Relaxed structures: I-42d AgInSe2(110) on P63/mmc MoSe2(0001)

2 cells of AgInSe2(110) on 11 of MoSe2(0001), with [1-10] along [5-4-10]; the film is strained by +3.8% and −1.5% in the plane and −1.2% along its normal. The learned potential PET-MAD placed the film on the substrate, for up to three pairs of terminations. DFT then relaxed up to 6 Å on each side of the interface, with the rest of the substrate held and the rest of the film rigid, and the same atoms of each slab alone.

The interface (22 Ag, 22 In, 44 Mo and 132 Se atoms), relaxed in r2SCAN+rVV10:
220
Lattice="-1.655 8.5995 0 -11.5849 -2.8665 0 0 0 61.44" pbc="T T F"
Se -9.925 -1.911 6.575
Se -11.58 0.955 6.575
Se -8.27 0.955 6.575
Se -4.96 0.955 6.575
Se -1.65 0.955 6.575
Se -9.925 3.822 6.575
Se -6.615 3.822 6.575
Se -3.305 3.822 6.575
Se -8.27 6.688 6.575
Se -4.96 6.688 6.575
Se -1.65 6.688 6.575
Mo -11.582 -0.956 8.23
Mo -8.272 -0.956 8.23
Mo -4.962 -0.956 8.23
Mo -9.927 1.91 8.23
Mo -6.617 1.91 8.23
Mo -3.307 1.91 8.23
Mo -11.582 4.777 8.23
Mo -8.272 4.777 8.23
Mo -4.962 4.777 8.23
Mo -1.652 4.777 8.23
Mo -3.307 7.643 8.23
Se -9.928 -1.912 9.879
Se -11.582 0.954 9.879
Se -8.273 0.954 9.879
Se -4.963 0.954 9.879
Se -1.653 0.954 9.879
Se -9.928 3.821 9.879
Se -6.617 3.821 9.879
Se -3.308 3.821 9.879
Se -8.273 6.687 9.879
Se -4.963 6.687 9.879
Se -1.653 6.687 9.879
Se -11.585 -0.955 13.164
Se -8.275 -0.956 13.164
Se -4.965 -0.955 13.164
Se -9.93 1.911 13.164
Se -6.62 1.911 13.164
Se -3.31 1.911 13.164
Se -11.585 4.777 13.164
Se -8.275 4.778 13.164
Se -4.965 4.777 13.164
Se -1.655 4.777 13.164
Se -3.31 7.644 13.164
Mo -9.93 -1.911 14.823
Mo -11.585 0.956 14.823
Mo -8.275 0.956 14.823
Mo -4.965 0.956 14.823
Mo -1.655 0.956 14.823
Mo -9.93 3.822 14.823
Mo -6.62 3.822 14.823
Mo -3.31 3.822 14.823
Mo -8.275 6.689 14.823
Mo -4.965 6.689 14.823
Mo -1.655 6.689 14.823
Se -11.585 -0.955 16.482
Se -8.275 -0.956 16.482
Se -4.965 -0.955 16.482
Se -9.93 1.911 16.482
Se -6.62 1.911 16.482
Se -3.31 1.911 16.482
Se -11.585 4.777 16.482
Se -8.275 4.778 16.482
Se -4.965 4.777 16.482
Se -1.655 4.777 16.482
Se -3.31 7.644 16.482
Se -9.93 -1.911 19.727
Se -11.585 0.956 19.727
Se -8.275 0.956 19.727
Se -4.965 0.956 19.727
Se -1.655 0.956 19.727
Se -9.93 3.822 19.727
Se -6.62 3.822 19.727
Se -3.31 3.822 19.727
Se -8.275 6.689 19.727
Se -4.965 6.689 19.727
Se -1.655 6.689 19.727
Mo -11.585 -0.955 21.386
Mo -8.275 -0.956 21.386
Mo -4.965 -0.955 21.386
Mo -9.93 1.911 21.386
Mo -6.62 1.911 21.386
Mo -3.31 1.911 21.386
Mo -11.585 4.777 21.386
Mo -8.275 4.778 21.386
Mo -4.965 4.777 21.386
Mo -1.655 4.777 21.386
Mo -3.31 7.644 21.386
Se -9.93 -1.911 23.045
Se -11.585 0.956 23.045
Se -8.275 0.956 23.045
Se -4.965 0.956 23.045
Se -1.655 0.956 23.045
Se -9.93 3.822 23.045
Se -6.62 3.822 23.045
Se -3.31 3.822 23.045
Se -8.275 6.689 23.045
Se -4.965 6.689 23.045
Se -1.655 6.689 23.045
Se -11.577 -0.979 26.308
Se -8.261 -0.982 26.313
Se -4.952 -0.986 26.317
Se -9.92 1.882 26.317
Se -6.613 1.873 26.313
Se -3.303 1.875 26.306
Se -4.957 4.746 26.307
Se -1.638 4.749 26.311
Se -11.581 4.751 26.307
Se -8.266 4.751 26.308
Se -3.303 7.605 26.313
Mo -9.922 -1.935 27.963
Mo -11.576 0.927 27.978
Mo -8.265 0.924 27.977
Mo -4.958 0.925 27.974
Mo -1.646 0.921 27.96
Mo -9.923 3.801 27.964
Mo -6.616 3.784 27.962
Mo -3.294 3.788 27.957
Mo -8.261 6.657 27.971
Mo -4.958 6.653 27.977
Mo -1.648 6.656 27.972
Se -11.583 -0.994 29.62
Se -8.261 -0.993 29.627
Se -4.955 -0.985 29.634
Se -9.92 1.899 29.622
Se -6.612 1.881 29.636
Se -3.292 1.882 29.616
Se -8.264 4.745 29.63
Se -4.954 4.722 29.6
Se -1.649 4.745 29.635
Se -11.579 4.759 29.612
Se -3.301 7.616 29.633
Se -10.072 0.001 32.622
Se -5.129 5.847 32.652
Se -4.406 1.395 33.023
Se -11.016 4.156 33.024
Ag -8.724 -1.967 33.582
In -2.822 -0.554 33.616
In -9.436 2.201 33.604
Ag -3.78 3.882 33.604
Ag -11.201 -0.337 34.91
Ag -6.27 5.399 34.919
Se -6.686 -1.437 35.181
Se -0.903 0.118 35.179
In -5.81 1.045 35.181
Se -7.552 2.974 35.166
In -12.425 3.892 35.189
Se -1.711 4.281 35.19
In -8.187 -1.901 37.257
Ag -2.424 -0.539 37.283
Se -10.062 -0.085 37.3
Se -4.26 1.407 37.266
Ag -9.052 2.354 37.291
In -3.221 3.812 37.261
Se -10.883 4.294 37.271
Se -5.098 5.627 37.296
Se -6.768 -1.523 39.406
In -11.514 -0.461 39.446
Se -0.939 -0.02 39.444
Ag -5.733 0.915 39.401
Se -7.559 2.846 39.444
Ag -12.353 3.782 39.401
Se -1.803 4.21 39.406
In -6.549 5.272 39.446
In -2.413 -0.463 41.544
Se -10.039 -0.023 41.548
In -9.033 2.404 41.544
Se -5.074 5.71 41.548
Ag -8.212 -1.957 41.585
Se -4.287 1.342 41.584
Ag -3.247 3.776 41.585
Se -10.907 4.209 41.584
Se -6.732 -1.453 43.726
Ag -11.526 -0.518 43.684
Se -0.976 -0.09 43.688
In -5.722 0.972 43.729
Se -7.596 2.777 43.688
In -12.342 3.838 43.729
Se -1.767 4.28 43.726
Ag -6.561 5.215 43.684
In -8.206 -1.896 45.827
Se -4.247 1.411 45.831
In -3.241 3.837 45.827
Se -10.867 4.277 45.831
Ag -2.42 -0.524 45.868
Se -10.079 -0.091 45.867
Ag -9.04 2.343 45.868
Se -5.114 5.642 45.867
Se -6.768 -1.523 47.971
In -11.514 -0.461 48.012
Se -0.939 -0.02 48.009
Ag -5.733 0.915 47.967
Se -7.559 2.846 48.009
Ag -12.353 3.782 47.967
Se -1.803 4.21 47.971
In -6.549 5.272 48.012
In -2.396 -0.435 50.116
Se -10.001 -0.018 50.108
Se -4.307 1.321 50.139
In -9.015 2.431 50.116
Se -10.927 4.188 50.139
Se -5.036 5.715 50.108
Ag -8.196 -1.997 50.175
Ag -3.231 3.736 50.175
Se -0.879 -0.023 52.201
Se -7.499 2.843 52.201
Se -6.609 -1.59 52.269
In -5.773 0.891 52.279
In -12.393 3.758 52.279
Se -1.644 4.143 52.269
Ag -11.109 -0.468 52.477
Ag -6.144 5.265 52.477
In -8.703 -1.966 53.729
Ag -9.401 1.947 53.736
In -3.738 3.767 53.729
Ag -4.436 7.68 53.736
Se -4.271 1.318 54.331
Se -10.891 4.185 54.331
Se -10.089 -0.224 54.871
Se -5.124 5.509 54.871

The strained slab of I-42d AgInSe2(110) alone (22 Ag, 22 In and 44 Se atoms), relaxed in r2SCAN+rVV10:
88
Lattice="-1.655 8.5995 0 -11.5849 -2.8665 0 0 0 35.84" pbc="T T F"
Se -10.053 0.007 6.775
Se -5.091 5.739 6.775
Se -4.37 1.33 7.27
Se -10.988 4.197 7.27
In -2.849 -0.68 7.83
In -9.467 2.187 7.831
Ag -8.728 -1.898 7.892
Ag -3.764 3.836 7.892
Ag -11.192 -0.395 9.065
Ag -6.226 5.34 9.067
Se -6.638 -1.478 9.429
Se -0.941 0.063 9.387
In -5.803 1.016 9.407
Se -7.561 2.93 9.39
In -12.422 3.882 9.406
Se -1.673 4.255 9.428
In -8.183 -1.934 11.479
Ag -2.441 -0.567 11.522
Se -10.077 -0.136 11.49
Se -4.255 1.395 11.49
Ag -9.063 2.298 11.523
In -3.218 3.799 11.479
Se -10.876 4.262 11.49
Se -5.11 5.598 11.491
Se -6.767 -1.539 13.621
Ag -5.732 0.9 13.616
Ag -12.352 3.766 13.616
Se -1.802 4.194 13.621
In -11.513 -0.477 13.661
Se -0.938 -0.036 13.658
Se -7.558 2.831 13.658
In -6.548 5.256 13.661
Ag -8.211 -1.973 15.8
In -2.412 -0.478 15.759
Se -10.038 -0.038 15.763
Se -4.285 1.327 15.799
In -9.032 2.388 15.759
Ag -3.246 3.76 15.8
Se -10.905 4.193 15.799
Se -5.073 5.695 15.763
Se -6.73 -1.469 17.941
Ag -11.524 -0.533 17.899
Se -0.974 -0.105 17.903
In -5.72 0.956 17.944
Se -7.594 2.761 17.903
In -12.34 3.823 17.944
Se -1.765 4.264 17.941
Ag -6.559 5.2 17.899
In -8.204 -1.912 20.042
Se -4.245 1.395 20.046
In -3.239 3.821 20.042
Se -10.865 4.261 20.046
Ag -2.418 -0.539 20.083
Se -10.078 -0.107 20.082
Ag -9.038 2.327 20.083
Se -5.113 5.626 20.082
Se -6.767 -1.539 22.186
In -11.513 -0.477 22.227
Se -0.938 -0.036 22.224
Ag -5.732 0.9 22.182
Se -7.558 2.831 22.224
Ag -12.352 3.766 22.182
Se -1.802 4.194 22.186
In -6.548 5.256 22.227
In -2.394 -0.451 24.331
Se -10 -0.033 24.323
In -9.014 2.416 24.331
Se -5.035 5.699 24.323
Ag -8.195 -2.013 24.39
Se -4.306 1.306 24.354
Ag -3.23 3.72 24.39
Se -10.926 4.172 24.354
Se -0.878 -0.039 26.416
Se -7.498 2.828 26.416
Se -6.607 -1.606 26.484
In -5.771 0.876 26.494
In -12.391 3.742 26.494
Se -1.642 4.127 26.484
Ag -11.107 -0.484 26.692
Ag -6.142 5.249 26.692
In -8.702 -1.982 27.944
In -3.737 3.751 27.944
Ag -9.4 1.932 27.951
Ag -4.435 7.665 27.951
Se -4.269 1.303 28.546
Se -10.889 4.169 28.546
Se -10.088 -0.24 29.086
Se -5.123 5.494 29.086
